Relaxed point defects in LaBi3S6 (P21/m)

Each is one defect in a periodic cell, named by the atoms that it adds and removes. Nearby atoms may have rearranged, and its site needn't be the most stable one. Unless it was free, the lattice is the bulk crystal's, which may come from another functional.

S in place of one La atom (Bi18La5S37, charge -5), loosely relaxed in r2SCAN:
60
Lattice="-0.2182 0 11.0117 11.3679 0 -0.1585 0 12.1016 0" pbc="T T T"
Bi 2.014 3.027 0.42
S 7.188 2.97 0.44
S 7.112 7.125 0.395
Bi 1.916 11.099 0.437
Bi 1.879 7.173 0.488
S 7.155 10.975 0.461
S 10.843 3.019 1.291
S 10.754 7.107 1.276
S 10.76 11.073 1.312
Bi 6.066 9.037 1.867
Bi 6.183 0.961 1.984
Bi 6.162 5 1.988
S 2.341 5.048 2.224
S 2.344 1.018 2.254
S 2.301 9.107 2.302
Bi 11.103 9.105 3.238
Bi 11.141 0.941 3.295
S 8.35 5.124 3.291
Bi 11.219 5.142 3.26
S 8.251 0.863 3.471
S 8.118 8.949 3.582
S 4.999 3.049 3.85
S 5.152 6.905 4.022
S 5.133 11.104 3.989
S 1.146 3.024 4.833
S 1.306 7.137 4.769
S 1.258 11.096 4.833
La 3.511 1.01 5.281
La 3.426 5.014 5.31
La 3.547 9.051 5.287
La 7.628 11.084 5.599
La 7.647 6.582 5.666
S 10.019 0.805 6.009
S 7.888 3.493 5.951
S 10.306 5.301 5.996
S 9.981 9.084 6.019
S 6.019 8.97 6.922
S 5.893 0.823 7.015
Bi 11.097 3.034 7.236
S 5.68 5.254 7.216
S 2.982 2.975 7.356
S 2.893 7.121 7.4
S 2.982 11.027 7.357
Bi -0.073 11.064 7.503
Bi 0.031 7.166 7.584
S 8.454 3.191 7.88
S 8.854 7.035 8.58
S 8.822 11.133 8.594
Bi 5.123 2.993 8.84
Bi 5.08 11.105 8.88
Bi 4.978 7.072 9.004
S 0.44 1.062 9.621
S 0.407 4.992 9.586
S 0.361 9.124 9.807
Bi 9.271 4.635 10.231
Bi 9.136 9.091 10.305
S 4.03 0.99 10.406
Bi 9.34 1.434 10.379
S 4.014 4.935 10.443
S 3.814 9.165 10.559

S in place of one La atom (Bi18La5S37, charge -2, atomic moments summing to 0.7 μB), loosely relaxed in r2SCAN:
60
Lattice="-0.2182 0 11.0117 11.3679 0 -0.1585 0 12.1016 0" pbc="T T T"
S 7.143 7.155 0.43
Bi 1.989 11.055 0.424
S 7.099 3.005 0.501
Bi 1.912 3.15 0.498
Bi 1.956 7.156 0.513
S 7.052 11.215 0.534
S 10.87 11.101 1.225
S 10.788 3.062 1.3
S 10.776 7.144 1.311
Bi 5.631 1.177 1.739
Bi 6.034 9.096 1.89
Bi 6.144 5.074 2.012
S 2.42 1.025 2.242
S 2.302 5.114 2.297
S 2.304 9.129 2.33
S 8.711 0.178 2.983
Bi 11.108 9.121 3.342
Bi 11.086 5.098 3.36
S 8.241 5.096 3.498
S 8.129 8.984 3.549
Bi 0.007 1.031 3.564
S 7.54 1.572 3.844
S 4.871 3.139 3.819
S 5.12 7.062 3.997
S 5.099 11.142 3.983
S 1.178 7.155 4.85
S 1.175 3.096 4.905
S 1.251 11.159 4.908
La 3.483 5.083 5.348
La 3.536 9.12 5.327
La 3.571 1.077 5.387
La 7.606 11.236 5.515
La 7.617 6.957 5.605
S 10.008 0.97 6.051
S 10.018 5.135 6.089
S 9.943 9.103 6.077
S 6.042 9.123 6.922
S 5.959 0.929 7.09
S 5.92 5.154 7.056
Bi 11.167 3.025 7.374
S 2.989 3.072 7.42
S 2.948 7.132 7.405
S 2.975 11.093 7.422
Bi -0.006 7.092 7.508
Bi -0.08 11.141 7.575
S 8.789 3.045 8.719
S 8.854 7.073 8.66
S 8.807 11.129 8.682
Bi 5.165 3.118 8.847
Bi 5.132 11.138 8.865
Bi 5.066 7.03 8.965
S 0.385 1.045 9.667
S 0.399 5.074 9.693
S 0.401 9.097 9.709
S 3.97 1.066 10.368
Bi 9.302 5.041 10.429
S 4.012 5.051 10.448
Bi 9.275 9.062 10.44
Bi 9.284 1.018 10.494
S 3.931 9.07 10.554

S in place of one Bi atom (Bi17La6S37, charge +1), loosely relaxed in r2SCAN:
60
Lattice="-0.2182 0 11.0117 11.3679 0 -0.1585 0 12.1016 0" pbc="T T T"
Bi 1.946 3.036 0.444
Bi 1.933 11.097 0.44
Bi 1.938 7.072 0.505
S 7.112 7.071 0.476
S 7.145 2.618 0.675
S 7.151 11.501 0.678
S 10.796 3.03 1.202
S 10.79 7.062 1.188
S 10.79 11.1 1.211
S 6.657 1.008 1.861
Bi 6.019 5.045 2.033
Bi 6.016 9.089 2.032
S 2.349 1.009 2.237
S 2.336 5.046 2.256
S 2.33 9.078 2.258
Bi 11.273 1.02 3.215
Bi 11.187 5.025 3.305
Bi 11.178 9.118 3.311
S 8.092 1.006 3.417
S 8.174 5.018 3.491
S 8.169 9.098 3.496
S 5.156 7.064 3.841
S 5.113 3.13 3.991
S 5.11 10.993 3.999
S 1.169 3.035 4.825
S 1.184 7.075 4.811
S 1.157 11.118 4.825
La 3.559 1.013 5.185
La 3.499 5.048 5.342
La 3.494 9.073 5.346
La 7.549 3.055 5.59
La 7.662 7.051 5.562
La 7.546 11.049 5.596
S 9.805 0.991 5.921
S 9.97 5.03 6.017
S 9.967 9.05 6.022
S 5.96 1.002 6.87
S 6.006 5.095 6.921
S 6 9.004 6.927
S 2.939 3.003 7.334
S 2.932 11.111 7.333
S 2.975 7.051 7.426
Bi -0.117 2.998 7.514
Bi 0.058 7.047 7.485
Bi -0.125 11.102 7.522
S 8.741 3.041 8.63
S 8.85 7.057 8.589
S 8.736 11.077 8.631
Bi 4.965 2.956 8.917
Bi 4.959 11.142 8.917
Bi 5.121 7.05 9.036
S 0.399 1.004 9.574
S 0.402 5.001 9.575
S 0.397 9.108 9.579
Bi 9.317 5.091 10.349
Bi 9.305 9.016 10.347
S 3.931 0.997 10.402
Bi 9.29 1.01 10.362
S 4.044 4.972 10.458
S 4.036 9.12 10.456

La in place of one S atom (Bi18La7S35, charge +1), loosely relaxed in r2SCAN:
60
Lattice="-0.2182 0 11.0117 11.3679 0 -0.1585 0 12.1016 0" pbc="T T T"
Bi 1.765 3.112 0.426
S 7.067 7.069 0.383
Bi 1.774 11.041 0.442
S 7.058 2.94 0.473
S 7.076 11.187 0.49
Bi 1.793 7.09 0.749
S 10.635 3.068 1.245
S 10.637 11.088 1.248
S 10.622 7.095 1.363
Bi 5.571 1.009 1.47
Bi 5.926 9.062 1.848
Bi 5.917 5.052 1.856
S 2.465 1.008 2.184
S 2.217 4.987 2.367
S 2.235 9.165 2.382
Bi 11.299 1.02 3.005
Bi 10.913 5.002 3.311
Bi 10.878 9.125 3.34
S 8.041 5.054 3.367
S 8.053 9.065 3.382
S 5.105 3.091 3.869
S 5.077 7.06 3.887
S 5.114 11.04 3.888
S 9.118 0.999 4.743
S 1.107 7.087 4.717
S 1.095 2.898 4.884
S 1.063 11.325 4.941
La 3.556 1.013 5.136
La 3.449 5.039 5.248
La 3.466 9.079 5.249
La 7.464 3.151 5.537
La 7.645 7.047 5.509
La 7.459 10.959 5.569
S 9.74 4.995 5.907
S 9.751 9.093 5.941
S 6.008 1.013 6.82
La 10.957 1.013 6.909
S 5.958 5.096 6.951
S 5.973 8.98 6.959
Bi 0.357 7.073 7.222
S 3.123 2.879 7.313
S 3.076 7.055 7.303
S 3.17 11.217 7.311
Bi 0.639 4.027 7.397
Bi 0.678 10.111 7.408
S 8.824 2.866 8.427
S 8.83 11.223 8.442
S 8.83 7.028 8.491
Bi 5.209 3.079 8.918
Bi 5.24 11.005 8.933
Bi 5.101 7.042 9.059
S 0.355 1.008 9.833
S 0.349 5.129 9.92
S 0.358 8.976 9.906
Bi 9.142 4.967 10.143
S 3.941 0.979 10.237
Bi 9.156 9.034 10.17
Bi 9.139 0.97 10.326
S 3.915 4.962 10.337
S 3.935 9.132 10.349

La in place of one S atom (Bi18La7S35, charge +3), loosely relaxed in r2SCAN:
60
Lattice="-0.2182 0 11.0117 11.3679 0 -0.1585 0 12.1016 0" pbc="T T T"
Bi 2.034 3.213 0.337
S 7.107 7.102 0.424
Bi 1.876 7.176 0.416
S 7.177 11.233 0.366
Bi 2.252 11.126 0.604
S 10.8 7.153 1.23
S 10.58 2.991 1.339
S 10.882 11.105 1.279
Bi 5.025 0.269 1.582
La 7.465 2.574 1.59
Bi 6.194 9.221 1.812
Bi 5.643 5.524 2.024
S 2.299 5.098 2.212
S 2.322 1.165 2.259
S 2.385 9.048 2.28
S 8.055 4.915 3.179
Bi 11.055 0.983 3.283
Bi 11.18 5.051 3.314
Bi 11.174 9.121 3.334
S 8.249 0.856 3.486
S 8.227 9.091 3.475
S 5.226 3.098 3.767
S 5.164 7.164 3.984
S 5.185 11.006 4.108
S 1.2 3.115 4.777
S 1.191 7.039 4.841
S 1.189 11.119 4.828
La 3.564 1.016 5.179
La 3.502 5.05 5.255
La 3.418 9.097 5.349
La 7.646 3.012 5.495
La 7.732 7.027 5.494
La 7.703 11.05 5.617
S 9.852 4.976 5.982
S 9.993 9.018 6.023
S 10.013 1.088 6.115
S 6.057 1.046 6.817
S 6.034 5.047 6.8
S 6.022 8.954 6.929
Bi 0.215 3.041 7.339
S 2.982 3.005 7.255
S 3.018 11.155 7.326
S 2.967 7.001 7.39
Bi -0.012 7.065 7.526
Bi 0.093 11.14 7.511
S 8.866 11.055 8.542
S 8.798 7.056 8.594
Bi 5.189 3.068 8.71
Bi 5.116 7.115 8.868
Bi 5.138 11.073 8.869
S 0.493 1.082 9.474
S 0.335 4.998 9.639
S 0.434 9.046 9.555
S 7.912 3.001 9.71
S 3.994 1.099 10.154
S 4.073 9.099 10.348
Bi 9.323 9.069 10.298
Bi 9.518 0.762 10.388
S 4.077 4.802 10.495
Bi 9.276 5.261 10.536

La in place of one S atom (Bi18La7S35, charge +5), loosely relaxed in r2SCAN:
60
Lattice="-0.2182 0 11.0117 11.3679 0 -0.1585 0 12.1016 0" pbc="T T T"
Bi 2.221 3.061 0.259
S 7.066 7.008 0.442
S 7.066 11.157 0.441
Bi 1.917 7.16 0.451
Bi 1.912 11.052 0.459
S 10.809 7.104 1.219
S 10.804 11.07 1.236
S 10.749 3.034 1.301
La 7.993 3.019 1.432
Bi 6.141 9.084 1.788
Bi 5.521 0.608 2.051
Bi 5.54 5.44 2.063
S 2.386 1.021 2.208
S 2.376 5.048 2.193
S 2.34 9.084 2.242
S 8.057 1.036 3.292
Bi 11.237 0.984 3.264
S 8.056 5.007 3.294
Bi 11.25 5.073 3.253
Bi 11.14 9.083 3.349
S 8.197 9.068 3.449
S 5.124 3.032 3.813
S 5.121 7.141 4.021
S 5.121 11.012 4.012
S 1.195 3.051 4.787
S 1.194 7.064 4.832
S 1.176 11.118 4.83
La 3.466 1.013 5.311
La 3.469 5.032 5.325
La 3.384 9.08 5.41
La 7.605 3.008 5.509
La 7.695 7.058 5.528
La 7.7 11.069 5.53
S 9.911 1.033 5.999
S 9.903 4.984 5.998
S 9.98 9.057 6.006
S 6.002 0.993 6.816
S 6.005 5.022 6.836
S 5.982 9.057 6.933
Bi 0.122 3.016 7.333
S 2.923 3.008 7.368
S 2.954 7.012 7.419
S 2.953 11.135 7.414
Bi 0.018 7.046 7.466
Bi 0.022 11.094 7.478
S 8.792 7.109 8.549
S 8.788 11.036 8.541
Bi 5.19 3.003 8.723
Bi 5.112 7.099 8.923
Bi 5.093 11.058 8.947
S 0.429 1.047 9.521
S 8.071 3.031 9.468
S 0.441 4.989 9.514
S 0.388 9.078 9.592
Bi 9.411 0.74 10.317
Bi 9.423 5.298 10.324
Bi 9.277 9.066 10.318
S 4.014 9.067 10.379
S 4.108 1.136 10.463
S 4.139 4.838 10.475

La in place of one S atom (Bi18La7S35, charge -1), loosely relaxed in r2SCAN:
60
Lattice="-0.2182 0 11.0117 11.3679 0 -0.1585 0 12.1016 0" pbc="T T T"
S 7.122 11.049 0.349
S 7.222 7.057 0.37
Bi 1.73 2.99 0.465
Bi 2.23 7.094 0.568
Bi 2.411 11.088 0.599
S 10.928 7.13 1.248
S 10.632 3.029 1.283
S 10.935 10.993 1.313
Bi 5.151 0.31 1.499
Bi 5.086 5.84 1.533
La 7.165 3.165 1.775
Bi 6.148 9.007 1.769
S 2.352 4.975 2.236
S 2.303 1.084 2.288
S 2.485 9.099 2.365
Bi 11.199 9.055 3.201
S 8.191 1.11 3.347
Bi 11.088 1.015 3.439
Bi 11.07 5.025 3.401
S 8.231 5.086 3.421
S 8.24 9.103 3.422
S 5.203 3.057 3.939
S 5.207 11.109 4.022
S 5.229 7.119 4.083
S 1.115 3.058 4.793
S 1.269 7.048 4.821
S 1.201 11.19 4.882
La 3.512 1.049 5.227
La 3.539 5.058 5.222
La 3.523 9.124 5.278
La 7.7 3.056 5.514
La 7.778 7.106 5.528
La 7.734 11.15 5.464
S 9.976 5.095 6
S 10.031 9.111 6.018
S 9.886 1.06 6.122
S 6.089 1.036 6.807
S 6.14 5.062 6.862
S 6.119 9.146 6.855
S 2.932 3.056 7.19
S 3.106 7.088 7.315
S 3.049 11.125 7.326
Bi 0.145 7.123 7.494
Bi -0.027 11.14 7.597
Bi 11.145 3.162 7.659
S 8.912 7.009 8.503
Bi 5.072 3.013 8.62
S 8.85 10.983 8.625
Bi 5.244 7.102 8.84
Bi 5.189 11.084 8.78
S 0.523 9.057 9.532
S 0.265 1.093 9.642
S 0.653 5.141 9.608
Bi 9.409 4.692 9.83
S 3.881 1.091 10.11
S 7.48 2.539 10.082
S 4.025 5.034 10.11
S 4.117 9.102 10.302
Bi 9.48 8.821 10.399
Bi 9.223 0.537 10.659

La in place of one S atom (Bi18La7S35, charge -3, atomic moments summing to 1.3 μB), relaxed in r2SCAN:
60
Lattice="-0.2182 0 11.0117 11.3679 0 -0.1585 0 12.1016 0" pbc="T T T"
S 7.248 6.976 0.403
S 7.243 11.011 0.384
Bi 2.595 3.015 0.539
Bi 2.02 7.05 0.539
Bi 1.909 11.13 0.543
S 9.693 3.088 1.073
S 10.813 7.103 1.07
S 10.771 11.051 1.174
Bi 5.062 0.122 1.604
La 6.806 3.079 1.742
Bi 5.018 5.919 1.682
Bi 6.137 9.037 1.734
S 2.406 9.068 2.244
S 2.353 1.039 2.291
S 2.311 4.992 2.277
S 7.983 1.079 3.432
Bi 10.601 1.536 3.483
S 7.982 4.995 3.486
S 8.178 9.061 3.454
Bi 10.621 4.596 3.58
Bi -0.065 9.127 3.563
S 5.16 3.019 4.055
S 5.179 7.087 4.185
S 5.193 11.04 4.159
S 1.301 11.014 4.848
S 1.304 7.14 4.859
S 1.429 3.045 5.061
La 3.536 0.995 5.316
La 3.55 5.031 5.356
La 3.483 9.071 5.38
La 7.762 11.063 5.528
La 7.767 3.017 5.626
La 7.76 7.074 5.558
S 10.024 9.069 5.942
S 9.991 1.011 6.034
S 9.99 5.054 6.094
S 6.135 0.97 6.871
S 6.147 5.03 6.907
S 6.121 9.06 6.9
S 3.268 2.989 7.449
S 3.089 11.092 7.429
S 3.103 7.015 7.463
Bi 0.119 7.132 7.462
Bi 0.072 11.123 7.594
Bi 0.237 2.968 7.696
S 8.87 11.06 8.448
S 8.892 3.075 8.539
S 8.918 7.19 8.458
Bi 5.506 2.905 8.766
Bi 5.302 7.053 8.909
Bi 5.259 10.963 8.891
S 0.448 0.987 9.537
S 0.553 5.067 9.521
S 0.521 9.125 9.55
S 4.128 1.024 10.159
S 4.267 4.882 10.226
Bi 9.03 1.061 10.269
Bi 9.446 5.242 10.274
S 4.139 9.031 10.332
Bi 9.423 9.151 10.41

La in place of one S atom (Bi18La7S35, charge +2, atomic moments summing to 0.7 μB), loosely relaxed in r2SCAN:
60
Lattice="-0.2182 0 11.0117 11.3679 0 -0.1585 0 12.1016 0" pbc="T T T"
S 7.127 7.041 0.374
S 7.157 11.106 0.354
Bi 1.78 3.075 0.466
Bi 1.9 7.1 0.457
Bi 2.334 11.089 0.591
S 10.806 7.117 1.263
S 10.897 11.101 1.282
S 10.633 3.029 1.352
Bi 5.101 0.268 1.531
Bi 5.267 5.567 1.572
La 7.359 2.844 1.705
Bi 6.174 9.088 1.844
S 2.321 5.048 2.223
S 2.32 1.118 2.284
S 2.402 9.03 2.286
Bi 11.056 0.964 3.344
S 8.198 4.96 3.335
Bi 11.206 9.113 3.345
S 8.246 0.938 3.443
Bi 11.024 5.049 3.437
S 8.243 9.076 3.453
S 5.256 3.061 3.857
S 5.2 7.11 3.981
S 5.222 11.028 4.054
S 1.19 3.093 4.792
S 1.182 7.068 4.845
S 1.202 11.127 4.839
La 3.595 1.016 5.181
La 3.55 5.057 5.186
La 3.492 9.073 5.291
La 7.691 3.023 5.534
La 7.714 7.045 5.481
La 7.727 11.075 5.559
S 10.005 9.062 6.025
S 10.015 1.074 6.127
S 9.927 4.997 6.095
S 6.088 1.036 6.845
S 6.063 5.043 6.821
S 6.068 9.04 6.88
S 3.011 3.016 7.224
S 3.009 7.018 7.322
S 3.034 11.13 7.309
Bi 0.273 3.028 7.375
Bi 0.031 7.081 7.541
Bi 0.098 11.118 7.533
S 8.823 7.103 8.583
S 8.876 11.054 8.566
Bi 5.195 3.048 8.708
Bi 5.138 7.101 8.819
Bi 5.15 11.04 8.854
S 0.409 1.082 9.544
S 0.343 5.018 9.621
S 0.464 9.063 9.583
S 7.859 3.023 9.812
S 3.968 1.093 10.132
S 3.937 4.981 10.203
S 4.064 9.07 10.34
Bi 9.366 9.086 10.332
Bi 9.413 0.72 10.475
Bi 9.278 5.31 10.505

La in place of one S atom (Bi18La7S35, charge +4, atomic moments summing to 0.7 μB), loosely relaxed in r2SCAN:
60
Lattice="-0.2182 0 11.0117 11.3679 0 -0.1585 0 12.1016 0" pbc="T T T"
Bi 2.073 3.214 0.334
S 7.098 7.096 0.431
Bi 1.892 7.2 0.432
S 7.155 11.2 0.369
Bi 1.92 11.136 0.51
S 10.803 7.135 1.23
S 10.637 3.007 1.344
S 10.804 11.104 1.262
Bi 5.18 0.476 1.632
La 7.697 2.763 1.585
Bi 6.187 9.203 1.832
Bi 5.632 5.513 2.017
S 2.382 1.076 2.22
S 2.326 5.099 2.219
S 2.356 9.104 2.248
S 8.087 4.993 3.26
Bi 11.188 5.06 3.287
S 8.25 0.891 3.448
Bi 11.059 1.008 3.352
Bi 11.172 9.089 3.365
S 8.223 9.076 3.481
S 5.249 3.052 3.739
S 5.161 7.149 3.985
S 5.177 11.017 4.058
S 1.207 3.091 4.772
S 1.198 7.052 4.836
S 1.178 11.11 4.83
La 3.544 1.003 5.197
La 3.514 5.036 5.261
La 3.422 9.092 5.347
La 7.647 3.003 5.525
La 7.721 7.024 5.523
La 7.692 11.049 5.589
S 9.896 4.968 6.01
S 9.995 9.015 6.024
S 10.004 1.069 6.101
S 6.042 1.028 6.818
S 6.023 5.007 6.83
S 6.015 8.965 6.933
Bi 0.22 3.035 7.336
S 2.978 2.998 7.272
S 3.006 11.144 7.333
S 2.969 6.991 7.381
Bi 0.007 7.043 7.495
Bi 0.094 11.116 7.501
S 8.84 11.035 8.522
S 8.802 7.065 8.574
Bi 5.19 3.029 8.721
Bi 5.1 7.124 8.892
Bi 5.12 11.041 8.895
S 0.455 1.053 9.514
S 7.952 3.022 9.638
S 0.375 4.982 9.613
S 0.415 9.062 9.585
S 3.967 1.039 10.219
Bi 9.438 0.748 10.34
Bi 9.289 9.058 10.297
S 4.033 9.09 10.368
S 4.094 4.8 10.501
Bi 9.328 5.282 10.475

La in place of one S atom (Bi18La7S35, charge -4, atomic moments summing to 0.6 μB), loosely relaxed in r2SCAN:
60
Lattice="-0.2182 0 11.0117 11.3679 0 -0.1585 0 12.1016 0" pbc="T T T"
S 7.286 7.028 0.323
S 7.301 10.959 0.301
Bi 1.993 7.014 0.542
Bi 1.883 11.123 0.532
Bi 3.135 3.014 0.786
S 9.591 3.072 1.056
S 10.799 7.09 1.066
S 10.753 11.049 1.152
Bi 5.055 0.085 1.673
Bi 5.018 5.942 1.695
Bi 6.105 9.049 1.659
La 6.649 3.052 1.757
S 2.379 9.065 2.22
S 2.453 0.9 2.367
S 2.377 5.103 2.363
S 7.95 1.053 3.445
Bi 10.543 1.555 3.441
S 8.161 9.071 3.434
Bi 11.258 9.113 3.409
S 7.94 5.003 3.475
Bi 10.582 4.608 3.563
S 5.149 3.016 4.165
S 5.168 7.084 4.203
S 5.189 11.049 4.21
S 1.276 7.139 4.864
S 1.277 10.99 4.862
S 1.403 3.07 5.026
La 3.506 0.991 5.341
La 3.524 5.042 5.375
La 3.457 9.072 5.374
La 7.764 7.063 5.522
La 7.781 11.066 5.523
La 7.765 3.022 5.619
S 10.001 9.065 5.928
S 9.996 1.014 6.014
S 9.978 5.051 6.071
S 6.137 0.979 6.906
S 6.151 5.043 6.937
S 6.13 9.065 6.873
S 3.09 11.086 7.434
S 3.225 2.989 7.474
Bi 0.137 7.131 7.481
S 3.098 7.05 7.456
Bi 0.094 11.115 7.575
Bi 0.263 2.974 7.674
S 8.907 7.189 8.431
S 8.87 11.035 8.422
S 8.859 3.07 8.522
Bi 5.491 2.936 8.795
Bi 5.347 7.101 8.899
Bi 5.317 10.975 8.883
S 0.404 0.983 9.528
S 0.529 5.078 9.486
S 0.522 9.119 9.533
S 4.166 0.957 10.164
Bi 9.089 1.034 10.239
S 4.258 4.994 10.175
Bi 9.423 5.228 10.243
S 4.143 9.053 10.325
Bi 9.38 9.136 10.389

Bi in place of one S atom (Bi19La6S35, charge -1), loosely relaxed in r2SCAN:
60
Lattice="-0.2182 0 11.0117 11.3679 0 -0.1585 0 12.1016 0" pbc="T T T"
S 7.13 7.088 0.416
S 7.14 11.081 0.424
Bi 1.868 3.033 0.488
S 7.091 3.034 0.51
Bi 1.932 7.071 0.5
Bi 1.931 11.082 0.511
S 10.78 3.022 1.271
S 10.852 7.167 1.329
S 10.846 10.999 1.322
Bi 6.008 0.99 1.845
Bi 6.003 5.077 1.844
Bi 6.071 9.085 1.912
S 2.363 5.048 2.25
S 2.36 1.002 2.255
S 2.422 9.079 2.299
Bi 11.206 1.008 3.335
Bi 11.201 5.065 3.338
Bi 11.227 9.085 3.305
S 8.158 0.953 3.407
S 8.152 5.103 3.404
S 8.202 9.08 3.469
S 5.083 3.034 3.875
S 5.139 7.087 3.971
S 5.139 11.082 3.971
S 1.169 3.043 4.804
S 1.233 7.041 4.863
S 1.235 11.142 4.869
La 3.507 1.015 5.304
La 7.58 3.024 5.304
La 3.501 5.052 5.303
La 3.539 9.087 5.333
La 7.644 7.057 5.531
La 7.645 11.086 5.536
S 9.958 0.964 5.989
S 9.952 5.039 5.984
S 9.99 9.05 6.053
S 6.012 0.998 6.823
S 6.009 5.049 6.817
S 6.051 9.073 6.906
S 2.992 3.028 7.345
S 2.997 7.064 7.392
S 3 11.097 7.396
Bi -0.015 7.038 7.545
Bi -0.015 11.084 7.549
Bi -0.136 3 7.575
Bi 8.426 3.041 8.498
S 8.841 7.08 8.619
S 8.835 11.073 8.617
Bi 5.071 3.016 8.913
Bi 5.107 7.058 8.949
Bi 5.108 11.081 8.955
S 0.414 9.069 9.623
S 0.388 0.979 9.654
S 0.391 5.069 9.67
Bi 9.255 0.934 10.448
S 4.016 0.989 10.397
S 4.014 5.045 10.391
S 4.028 9.069 10.402
Bi 9.288 9.075 10.374
Bi 9.253 5.121 10.462
